Relaxed structures from a DFT study of Ru on Ir's site at the 1/2⟨110⟩ edge dislocation in Ir (Fm-3m)

They can include metastable forms and reference structures, such as a clean host or a free molecule. Learned potentials proposed many of the starting structures, and made any amorphous part.

The defect in the dipole's cell (Ir743Ru), relaxed in PBEsol with the first 504 atoms held:
744
Lattice="42.242 0 0 0.0701 26.5451 2.3458 0 0 9.383" pbc="T T T"
Ir 19.674 1.133 0.743
Ir 2.668 1.22 0.73
Ir 16.853 1.278 0.72
Ir 5.489 1.352 0.706
Ir 8.315 1.439 0.677
Ir 11.181 1.449 0.669
Ir 14.026 1.4 0.69
Ir 28.224 7.383 0.734
Ir 30.926 7.353 0.733
Ir 33.63 7.372 0.733
Ir 36.332 7.435 0.734
Ir 25.526 7.457 0.736
Ir 39.026 7.532 0.736
Ir 22.84 7.565 0.741
Ir 41.702 7.654 0.747
Ir 33.708 0.748 0.805
Ir 36.507 0.834 0.788
Ir 39.303 0.955 0.769
Ir 42.103 1.085 0.75
Ir 20.177 7.7 0.76
Ir 2.107 7.796 0.775
Ir 17.555 7.863 0.803
Ir 4.707 7.96 0.83
Ir 7.276 8.044 0.896
Ir 9.841 8.022 0.949
Ir 12.414 8.031 0.931
Ir 14.977 8.009 0.867
Ir 6.8 3.602 1.431
Ir 9.733 3.622 1.377
Ir 12.665 3.618 1.392
Ir 26.747 3.003 1.547
Ir 23.969 3.109 1.533
Ir 37.836 3.08 1.538
Ir 21.181 3.238 1.515
Ir 40.616 3.198 1.523
Ir 1.162 3.329 1.503
Ir 18.383 3.382 1.49
Ir 3.962 3.468 1.474
Ir 15.565 3.534 1.456
Ir 34.949 9.616 1.505
Ir 37.622 9.698 1.511
Ir 40.283 9.813 1.522
Ir 0.686 9.95 1.541
Ir 40.096 16.521 1.542
Ir 29.52 2.937 1.554
Ir 32.292 2.931 1.555
Ir 35.063 2.984 1.55
Ir 18.97 10.005 1.554
Ir 3.313 10.1 1.57
Ir 5.931 10.223 1.606
Ir 13.737 10.248 1.623
Ir 16.351 10.158 1.589
Ir 8.541 10.271 1.633
Ir 11.137 10.272 1.638
Ir 0.492 16.664 1.564
Ir 3.149 16.787 1.577
Ir 5.818 16.881 1.584
Ir 8.494 16.936 1.588
Ir 11.169 16.945 1.59
Ir 13.844 16.908 1.586
Ir 8.284 5.759 2.011
Ir 11.192 5.761 1.983
Ir 14.15 5.728 2.069
Ir 17.116 5.632 2.23
Ir 5.264 5.703 2.182
Ir 30.916 5.138 2.314
Ir 25.435 5.249 2.306
Ir 28.178 5.171 2.312
Ir 33.652 5.159 2.313
Ir 36.393 5.227 2.308
Ir 39.138 5.327 2.3
Ir 22.684 5.359 2.296
Ir 41.892 5.447 2.288
Ir 19.923 5.49 2.277
Ir 2.424 5.579 2.26
Ir 36.253 11.873 2.282
Ir 38.904 11.98 2.296
Ir 41.544 12.115 2.315
Ir 1.937 12.261 2.339
Ir 38.68 18.671 2.3
Ir 41.312 18.822 2.337
Ir 40.864 25.39 2.347
Ir 1.424 25.523 2.329
Ir 4.221 25.648 2.309
Ir 18.241 25.573 2.321
Ir 7.017 25.749 2.291
Ir 15.44 25.696 2.301
Ir 9.823 25.798 2.282
Ir 12.638 25.779 2.285
Ir 17.726 12.317 2.352
Ir 4.569 12.395 2.368
Ir 15.094 12.433 2.383
Ir 7.204 12.476 2.398
Ir 9.835 12.503 2.415
Ir 12.462 12.49 2.409
Ir 1.739 18.95 2.353
Ir 4.428 19.056 2.357
Ir 7.128 19.131 2.358
Ir 15.235 19.091 2.356
Ir 9.832 19.166 2.358
Ir 12.534 19.152 2.358
Ir 38.052 25.254 2.368
Ir 6.901 1.404 3.036
Ir 12.611 1.437 3.022
Ir 9.741 1.451 3.015
Ir 35.109 0.785 3.143
Ir 37.904 0.892 3.124
Ir 40.702 1.019 3.105
Ir 21.08 1.062 3.099
Ir 1.263 1.153 3.086
Ir 18.266 1.205 3.077
Ir 4.078 1.289 3.065
Ir 15.44 1.345 3.052
Ir 26.874 7.415 3.08
Ir 29.575 7.362 3.079
Ir 32.278 7.357 3.079
Ir 34.981 7.399 3.079
Ir 24.181 7.507 3.083
Ir 37.68 7.48 3.08
Ir 21.505 7.63 3.094
Ir 40.367 7.59 3.086
Ir 0.788 7.722 3.104
Ir 18.86 7.777 3.123
Ir 3.413 7.877 3.145
Ir 37.529 14.145 3.074
Ir 40.161 14.284 3.102
Ir 0.554 14.429 3.126
Ir 3.196 14.561 3.144
Ir 16.465 14.604 3.149
Ir 0.226 21.094 3.146
Ir 2.979 21.211 3.135
Ir 5.723 21.307 3.128
Ir 13.938 21.339 3.125
Ir 8.463 21.368 3.123
Ir 11.2 21.38 3.123
Ir 16.264 7.949 3.179
Ir 5.994 8.019 3.209
Ir 13.695 8.034 3.247
Ir 5.849 14.661 3.157
Ir 8.505 14.715 3.168
Ir 11.159 14.723 3.171
Ir 13.813 14.687 3.163
Ir 39.701 20.963 3.17
Ir 8.557 8.041 3.273
Ir 11.129 8.018 3.297
Ir 8.262 3.624 3.741
Ir 11.193 3.619 3.722
Ir 19.783 3.308 3.849
Ir 2.56 3.398 3.836
Ir 5.374 3.54 3.803
Ir 16.979 3.456 3.82
Ir 14.134 3.597 3.773
Ir 33.611 9.59 3.849
Ir 30.906 2.926 3.9
Ir 28.134 2.964 3.897
Ir 33.677 2.951 3.899
Ir 36.449 3.028 3.89
Ir 25.36 3.052 3.886
Ir 39.225 3.137 3.877
Ir 22.576 3.172 3.871
Ir 42.009 3.262 3.859
Ir 36.286 9.652 3.853
Ir 38.954 9.752 3.861
Ir 20.285 9.927 3.886
Ir 41.608 9.879 3.876
Ir 2.001 10.024 3.9
Ir 17.659 10.085 3.916
Ir 4.623 10.17 3.934
Ir 38.783 16.446 3.872
Ir 41.413 16.594 3.9
Ir 1.818 16.728 3.917
Ir 4.482 16.838 3.927
Ir 7.156 16.914 3.933
Ir 9.832 16.946 3.935
Ir 12.507 16.933 3.934
Ir 15.18 16.873 3.929
Ir 40.962 23.214 3.93
Ir 1.507 23.342 3.911
Ir 4.286 23.459 3.897
Ir 7.058 23.548 3.886
Ir 15.374 23.501 3.892
Ir 9.83 23.593 3.882
Ir 12.601 23.575 3.884
Ir 15.043 10.213 3.953
Ir 7.238 10.257 3.968
Ir 9.84 10.274 3.984
Ir 12.435 10.265 3.979
Ir 38.165 23.075 3.957
Ir 9.744 5.763 4.33
Ir 6.777 5.737 4.43
Ir 12.648 5.752 4.35
Ir 15.676 5.691 4.517
Ir 24.061 5.301 4.647
Ir 37.765 5.274 4.65
Ir 21.305 5.423 4.634
Ir 40.514 5.385 4.641
Ir 1.031 5.513 4.623
Ir 3.833 5.646 4.58
Ir 18.526 5.561 4.604
Ir 37.58 11.921 4.634
Ir 5.619 25.703 4.646
Ir 14.04 25.745 4.637
Ir 8.418 25.781 4.63
Ir 11.232 25.798 4.628
Ir 29.547 5.148 4.66
Ir 32.284 5.142 4.66
Ir 26.807 5.205 4.655
Ir 35.022 5.188 4.657
Ir 40.225 12.045 4.651
Ir 0.62 12.187 4.672
Ir 3.253 12.332 4.699
Ir 5.886 12.443 4.729
Ir 16.41 12.382 4.713
Ir 13.778 12.468 4.744
Ir 39.99 18.75 4.668
Ir 0.401 18.888 4.692
Ir 3.081 19.006 4.701
Ir 5.777 19.098 4.703
Ir 13.885 19.127 4.703
Ir 8.48 19.154 4.704
Ir 11.183 19.165 4.704
Ir 36.641 25.188 4.726
Ir 39.46 25.323 4.703
Ir 42.266 25.457 4.684
Ir 2.823 25.587 4.665
Ir 16.84 25.638 4.656
Ir 8.52 12.495 4.755
Ir 11.148 12.501 4.761
Ir 19.675 1.132 5.434
Ir 42.103 1.085 5.442
Ir 2.668 1.22 5.422
Ir 16.853 1.279 5.411
Ir 5.489 1.353 5.398
Ir 8.315 1.439 5.369
Ir 11.181 1.449 5.36
Ir 14.027 1.4 5.381
Ir 28.224 7.383 5.425
Ir 30.926 7.353 5.424
Ir 33.63 7.372 5.425
Ir 36.332 7.435 5.425
Ir 25.526 7.457 5.427
Ir 39.026 7.532 5.428
Ir 22.84 7.565 5.433
Ir 41.702 7.653 5.439
Ir 38.845 14.211 5.434
Ir 33.708 0.748 5.496
Ir 36.507 0.834 5.479
Ir 39.303 0.955 5.46
Ir 20.177 7.7 5.451
Ir 2.107 7.796 5.467
Ir 17.555 7.863 5.494
Ir 4.706 7.96 5.521
Ir 41.478 14.357 5.46
Ir 1.874 14.498 5.481
Ir 4.521 14.617 5.497
Ir 7.177 14.694 5.509
Ir 9.832 14.725 5.517
Ir 12.485 14.711 5.514
Ir 15.139 14.652 5.502
Ir 38.296 20.897 5.538
Ir 41.089 21.03 5.501
Ir 1.604 21.155 5.486
Ir 4.352 21.263 5.477
Ir 7.094 21.343 5.471
Ir 15.309 21.3 5.474
Ir 9.832 21.38 5.468
Ir 12.568 21.366 5.469
Ir 7.276 8.044 5.588
Ir 9.841 8.022 5.641
Ir 12.414 8.031 5.622
Ir 14.977 8.009 5.559
Ir 15.564 3.534 6.148
Ir 6.8 3.602 6.122
Ir 9.733 3.622 6.068
Ir 12.665 3.618 6.084
Ir 29.52 2.937 6.245
Ir 32.292 2.931 6.246
Ir 26.747 3.003 6.238
Ir 35.063 2.984 6.241
Ir 23.969 3.109 6.225
Ir 37.836 3.08 6.229
Ir 21.181 3.238 6.207
Ir 40.616 3.198 6.214
Ir 1.162 3.329 6.194
Ir 18.384 3.381 6.181
Ir 3.962 3.468 6.166
Ir 34.949 9.616 6.197
Ir 37.622 9.698 6.203
Ir 40.283 9.813 6.213
Ir 0.686 9.95 6.232
Ir 18.97 10.005 6.245
Ir 40.096 16.521 6.234
Ir 2.897 23.403 6.249
Ir 16.763 23.449 6.244
Ir 5.673 23.508 6.236
Ir 13.988 23.544 6.232
Ir 8.444 23.577 6.229
Ir 11.215 23.592 6.228
Ir 3.313 10.1 6.262
Ir 5.931 10.223 6.298
Ir 13.737 10.248 6.314
Ir 16.351 10.158 6.28
Ir 8.541 10.271 6.324
Ir 11.137 10.272 6.33
Ir 0.492 16.664 6.256
Ir 3.149 16.787 6.269
Ir 5.818 16.881 6.276
Ir 8.494 16.936 6.28
Ir 11.169 16.945 6.281
Ir 13.844 16.908 6.277
Ir 39.565 23.145 6.288
Ir 0.115 23.28 6.266
Ir 8.284 5.759 6.702
Ir 11.192 5.761 6.675
Ir 14.15 5.728 6.76
Ir 17.116 5.632 6.922
Ir 5.264 5.703 6.873
Ir 30.916 5.138 7.006
Ir 25.435 5.249 6.998
Ir 28.178 5.17 7.004
Ir 33.652 5.159 7.005
Ir 36.393 5.227 7
Ir 39.138 5.327 6.992
Ir 22.684 5.359 6.987
Ir 41.892 5.447 6.98
Ir 19.923 5.49 6.968
Ir 2.424 5.579 6.952
Ir 36.253 11.873 6.973
Ir 38.904 11.98 6.988
Ir 41.544 12.115 7.006
Ir 1.936 12.261 7.031
Ir 17.726 12.317 7.043
Ir 38.68 18.671 6.992
Ir 41.312 18.822 7.029
Ir 1.739 18.95 7.044
Ir 4.428 19.056 7.048
Ir 7.128 19.131 7.049
Ir 15.235 19.091 7.048
Ir 9.832 19.166 7.05
Ir 12.534 19.152 7.049
Ir 40.864 25.39 7.039
Ir 1.424 25.523 7.02
Ir 4.221 25.648 7.001
Ir 18.241 25.573 7.013
Ir 7.017 25.749 6.983
Ir 15.441 25.696 6.992
Ir 9.823 25.798 6.973
Ir 12.638 25.779 6.977
Ir 4.569 12.395 7.059
Ir 15.094 12.433 7.075
Ir 7.204 12.476 7.089
Ir 9.835 12.503 7.106
Ir 12.462 12.49 7.101
Ir 38.052 25.254 7.06
Ir 15.44 1.345 7.743
Ir 6.901 1.405 7.728
Ir 12.611 1.437 7.714
Ir 9.741 1.451 7.706
Ir 35.109 0.785 7.834
Ir 37.904 0.892 7.816
Ir 40.702 1.019 7.797
Ir 21.08 1.062 7.791
Ir 1.264 1.153 7.778
Ir 18.266 1.205 7.769
Ir 4.078 1.289 7.756
Ir 26.874 7.415 7.772
Ir 29.575 7.362 7.77
Ir 32.278 7.357 7.77
Ir 34.981 7.399 7.771
Ir 24.181 7.507 7.775
Ir 37.68 7.48 7.772
Ir 21.505 7.63 7.786
Ir 40.367 7.59 7.777
Ir 0.788 7.722 7.796
Ir 18.86 7.777 7.815
Ir 3.413 7.877 7.837
Ir 37.529 14.145 7.766
Ir 40.161 14.284 7.794
Ir 0.554 14.429 7.817
Ir 3.196 14.561 7.835
Ir 16.465 14.604 7.841
Ir 5.849 14.661 7.849
Ir 0.226 21.094 7.838
Ir 2.979 21.211 7.827
Ir 5.723 21.307 7.819
Ir 13.938 21.339 7.817
Ir 8.463 21.368 7.815
Ir 11.2 21.38 7.814
Ir 16.264 7.949 7.87
Ir 5.994 8.019 7.9
Ir 13.695 8.034 7.938
Ir 8.505 14.715 7.86
Ir 11.159 14.723 7.863
Ir 13.813 14.687 7.855
Ir 39.701 20.963 7.862
Ir 8.558 8.041 7.964
Ir 11.129 8.018 7.988
Ir 8.262 3.625 8.433
Ir 11.194 3.619 8.413
Ir 19.783 3.308 8.541
Ir 2.56 3.398 8.527
Ir 5.374 3.54 8.494
Ir 16.979 3.456 8.511
Ir 14.134 3.597 8.465
Ir 33.611 9.59 8.54
Ir 36.286 9.652 8.545
Ir 30.906 2.926 8.592
Ir 28.134 2.964 8.589
Ir 33.677 2.951 8.591
Ir 36.449 3.028 8.582
Ir 25.359 3.052 8.578
Ir 39.225 3.137 8.568
Ir 22.576 3.172 8.562
Ir 42.009 3.262 8.551
Ir 38.954 9.752 8.553
Ir 20.285 9.927 8.577
Ir 41.608 9.879 8.567
Ir 2.001 10.024 8.591
Ir 17.659 10.085 8.608
Ir 4.623 10.17 8.625
Ir 15.043 10.213 8.644
Ir 38.783 16.446 8.564
Ir 41.413 16.594 8.592
Ir 1.818 16.728 8.609
Ir 4.482 16.838 8.619
Ir 7.156 16.914 8.624
Ir 9.832 16.946 8.627
Ir 12.507 16.933 8.625
Ir 15.18 16.873 8.62
Ir 38.165 23.075 8.649
Ir 40.962 23.214 8.622
Ir 1.507 23.342 8.603
Ir 4.286 23.459 8.588
Ir 7.058 23.548 8.577
Ir 15.374 23.501 8.583
Ir 9.83 23.593 8.574
Ir 12.601 23.575 8.575
Ir 7.238 10.257 8.659
Ir 9.84 10.274 8.675
Ir 12.435 10.265 8.671
Ir 9.744 5.764 9.022
Ir 12.648 5.752 9.041
Ir 6.776 5.737 9.122
Ir 15.676 5.691 9.209
Ir 26.807 5.205 9.347
Ir 35.022 5.188 9.348
Ir 24.061 5.301 9.339
Ir 37.765 5.274 9.342
Ir 21.305 5.423 9.326
Ir 40.515 5.385 9.332
Ir 1.031 5.513 9.315
Ir 3.833 5.646 9.271
Ir 18.526 5.561 9.295
Ir 37.58 11.921 9.326
Ir 40.225 12.045 9.342
Ir 16.84 25.638 9.348
Ir 5.619 25.703 9.337
Ir 14.04 25.745 9.329
Ir 8.418 25.781 9.322
Ir 11.232 25.798 9.319
Ir 29.547 5.148 9.351
Ir 32.284 5.142 9.352
Ir 0.62 12.187 9.363
Ir 3.253 12.332 9.39
Ir 5.886 12.443 9.421
Ir 16.41 12.382 9.404
Ir 8.52 12.495 9.446
Ir 13.777 12.468 9.436
Ir 39.99 18.75 9.36
Ir 0.401 18.888 9.384
Ir 3.081 19.006 9.393
Ir 5.777 19.098 9.395
Ir 13.885 19.127 9.395
Ir 8.48 19.154 9.395
Ir 11.183 19.165 9.395
Ir 36.641 25.188 9.417
Ir 39.46 25.323 9.395
Ir 42.266 25.457 9.375
Ir 2.823 25.587 9.356
Ir 11.148 12.501 9.452
Ir 38.845 14.211 10.126
Ir 41.478 14.357 10.152
Ir 1.874 14.498 10.172
Ir 4.521 14.617 10.188
Ir 7.177 14.694 10.201
Ir 9.832 14.725 10.209
Ir 12.485 14.711 10.206
Ir 15.139 14.652 10.194
Ir 38.296 20.897 10.23
Ir 41.089 21.03 10.192
Ir 1.604 21.155 10.178
Ir 4.352 21.263 10.168
Ir 7.094 21.343 10.162
Ir 15.309 21.3 10.166
Ir 9.832 21.38 10.16
Ir 12.568 21.366 10.161
Ir 2.897 23.403 10.941
Ir 16.763 23.449 10.936
Ir 5.673 23.508 10.928
Ir 13.988 23.544 10.924
Ir 8.444 23.577 10.92
Ir 11.215 23.592 10.92
Ir 39.565 23.145 10.979
Ir 0.115 23.28 10.957
Ir 30.897 0.72 0.81
Ir 28.086 0.761 0.803
Ir 25.286 0.861 0.784
Ir 22.485 0.991 0.763
Ir 26.924 9.634 1.506
Ir 29.598 9.582 1.502
Ir 32.273 9.576 1.502
Ir 24.257 9.727 1.514
Ir 21.604 9.854 1.529
Ir 32.25 16.248 1.452
Ir 27.053 16.306 1.467
Ir 29.656 16.256 1.453
Ir 34.856 16.273 1.473
Ir 24.437 16.409 1.514
Ir 37.472 16.372 1.509
Ir 21.814 16.567 1.546
Ir 19.173 16.711 1.567
Ir 16.514 16.827 1.579
Ir 30.956 18.505 2.134
Ir 25.826 18.545 2.239
Ir 28.385 18.487 2.168
Ir 33.527 18.476 2.172
Ir 36.093 18.518 2.24
Ir 28.289 11.823 2.271
Ir 30.942 11.795 2.264
Ir 33.597 11.811 2.27
Ir 25.635 11.899 2.284
Ir 22.99 12.018 2.301
Ir 20.355 12.164 2.323
Ir 23.237 18.714 2.306
Ir 20.598 18.867 2.34
Ir 21.048 25.434 2.341
Ir 17.926 18.994 2.352
Ir 29.525 25.076 2.418
Ir 32.396 25.07 2.42
Ir 35.229 25.132 2.395
Ir 26.691 25.154 2.391
Ir 23.866 25.288 2.363
Ir 29.634 14.027 3.023
Ir 32.262 14.02 3.022
Ir 27.004 14.071 3.049
Ir 34.894 14.054 3.043
Ir 26.686 0.805 3.14
Ir 23.886 0.924 3.12
Ir 24.372 14.18 3.079
Ir 21.742 14.33 3.108
Ir 19.109 14.479 3.132
Ir 19.436 21.14 3.143
Ir 16.682 21.254 3.132
Ir 29.49 0.733 3.154
Ir 32.305 0.725 3.155
Ir 36.879 20.834 3.233
Ir 25.023 20.862 3.223
Ir 22.203 21.005 3.167
Ir 28.018 20.779 3.398
Ir 33.871 20.767 3.408
Ir 30.95 20.757 3.455
Ir 28.261 9.602 3.85
Ir 30.935 9.573 3.847
Ir 30.953 16.249 3.796
Ir 25.745 16.342 3.839
Ir 28.355 16.267 3.806
Ir 33.551 16.253 3.806
Ir 36.164 16.313 3.836
Ir 25.59 9.676 3.855
Ir 22.928 9.787 3.866
Ir 23.127 16.488 3.877
Ir 20.496 16.641 3.904
Ir 17.845 16.773 3.92
Ir 20.945 23.258 3.926
Ir 18.155 23.39 3.906
Ir 35.337 22.936 3.995
Ir 26.57 22.96 3.989
Ir 23.746 23.111 3.952
Ir 29.487 22.9 4.053
Ir 32.413 22.896 4.057
Ir 29.673 18.496 4.492
Ir 32.245 18.494 4.491
Ir 29.615 11.804 4.612
Ir 32.269 11.797 4.611
Ir 34.925 11.836 4.621
Ir 26.962 11.854 4.624
Ir 24.311 11.953 4.638
Ir 27.107 18.497 4.557
Ir 34.809 18.48 4.55
Ir 24.532 18.625 4.627
Ir 37.382 18.587 4.617
Ir 21.671 12.089 4.657
Ir 19.04 12.241 4.682
Ir 21.922 18.794 4.672
Ir 19.264 18.933 4.693
Ir 16.582 19.047 4.701
Ir 25.278 25.217 4.722
Ir 22.455 25.362 4.698
Ir 19.644 25.504 4.677
Ir 28.105 25.104 4.753
Ir 30.958 25.069 4.769
Ir 33.816 25.09 4.755
Ir 28.32 14.044 5.379
Ir 30.948 14.018 5.366
Ir 33.577 14.031 5.376
Ir 25.687 14.119 5.41
Ir 36.212 14.092 5.404
Ir 23.057 14.253 5.44
Ir 30.897 0.72 5.501
Ir 28.086 0.762 5.494
Ir 25.286 0.861 5.476
Ir 22.484 0.992 5.455
Ir 20.427 14.406 5.467
Ir 17.789 14.546 5.487
Ir 23.606 20.934 5.534
Ir 20.815 21.075 5.498
Ir 18.057 21.2 5.483
Ir 26.49 20.812 5.646
Ir 35.394 20.793 5.663
Ir 29.495 20.76 5.791
Ir 32.397 20.757 5.794
Ir 32.25 16.248 6.144
Ir 29.656 16.253 6.146
Ir 26.924 9.634 6.198
Ir 29.598 9.582 6.193
Ir 32.273 9.577 6.193
Ir 24.258 9.727 6.206
Ir 21.605 9.855 6.221
Ir 27.051 16.294 6.167
Ir 34.856 16.273 6.164
Ir 24.437 16.409 6.207
Ir 37.472 16.372 6.2
Ir 21.814 16.567 6.238
Ir 19.173 16.71 6.259
Ir 16.514 16.827 6.271
Ir 25.153 23.035 6.316
Ir 36.757 23.004 6.319
Ir 22.344 23.186 6.284
Ir 19.548 23.326 6.261
Ir 28.012 22.912 6.366
Ir 30.949 22.899 6.409
Ir 33.889 22.899 6.375
Ir 30.956 18.505 6.826
Ir 25.827 18.545 6.947
Ir 28.385 18.478 6.877
Ir 33.527 18.475 6.863
Ir 36.093 18.518 6.93
Ir 28.288 11.824 6.963
Ir 30.942 11.795 6.956
Ir 33.597 11.811 6.961
Ir 25.636 11.899 6.976
Ir 22.989 12.016 6.992
Ir 20.355 12.164 7.014
Ir 23.236 18.714 6.998
Ir 20.598 18.867 7.031
Ir 17.926 18.994 7.044
Ir 21.049 25.434 7.033
Ir 29.523 25.077 7.11
Ir 32.395 25.07 7.111
Ir 35.229 25.131 7.087
Ir 26.691 25.153 7.083
Ir 23.865 25.289 7.055
Ir 29.636 14.022 7.715
Ir 32.262 14.02 7.714
Ir 27.003 14.077 7.739
Ir 34.894 14.054 7.734
Ir 29.49 0.733 7.845
Ir 32.304 0.725 7.846
Ir 26.686 0.805 7.832
Ir 23.886 0.924 7.811
Ir 24.37 14.175 7.77
Ir 21.742 14.33 7.8
Ir 19.109 14.479 7.823
Ir 19.436 21.14 7.835
Ir 16.683 21.254 7.824
Ir 36.879 20.834 7.924
Ir 25.028 20.864 7.919
Ir 22.203 21.005 7.858
Ir 28.02 20.767 8.095
Ir 30.947 20.758 8.147
Ir 33.872 20.767 8.098
Ir 28.261 9.602 8.541
Ir 30.935 9.573 8.538
Ir 25.59 9.676 8.547
Ir 30.951 16.25 8.488
Ir 28.352 16.274 8.503
Ir 33.55 16.253 8.497
Ir 36.163 16.313 8.527
Ir 25.75 16.356 8.535
Ir 22.929 9.787 8.558
Ir 23.129 16.488 8.569
Ir 20.496 16.642 8.595
Ir 17.846 16.773 8.611
Ir 23.746 23.111 8.645
Ir 20.945 23.258 8.617
Ir 18.155 23.39 8.598
Ir 29.482 22.9 8.745
Ir 32.414 22.896 8.747
Ir 35.337 22.936 8.687
Ir 26.576 22.957 8.682
Ru 27.103 18.483 9.25
Ir 29.657 18.501 9.185
Ir 32.242 18.493 9.183
Ir 34.807 18.481 9.241
Ir 29.615 11.804 9.304
Ir 32.269 11.798 9.303
Ir 34.925 11.836 9.313
Ir 26.962 11.857 9.315
Ir 24.311 11.954 9.33
Ir 21.671 12.089 9.348
Ir 24.546 18.626 9.315
Ir 37.381 18.587 9.309
Ir 19.04 12.241 9.374
Ir 21.923 18.795 9.363
Ir 19.266 18.933 9.385
Ir 16.583 19.047 9.392
Ir 28.105 25.105 9.445
Ir 33.816 25.09 9.447
Ir 25.279 25.216 9.413
Ir 22.455 25.362 9.389
Ir 19.644 25.504 9.368
Ir 30.959 25.069 9.461
Ir 28.319 14.046 10.071
Ir 30.948 14.02 10.057
Ir 33.577 14.031 10.067
Ir 25.688 14.122 10.1
Ir 36.211 14.092 10.095
Ir 23.058 14.253 10.131
Ir 20.427 14.406 10.158
Ir 17.789 14.546 10.178
Ir 23.605 20.933 10.224
Ir 20.816 21.075 10.19
Ir 18.058 21.2 10.174
Ir 26.499 20.799 10.337
Ir 35.394 20.793 10.354
Ir 29.495 20.763 10.481
Ir 32.399 20.757 10.484
Ir 25.152 23.035 11.006
Ir 36.757 23.004 11.011
Ir 22.344 23.186 10.975
Ir 19.548 23.326 10.952
Ir 28.01 22.91 11.059
Ir 30.952 22.899 11.099
Ir 33.889 22.899 11.066
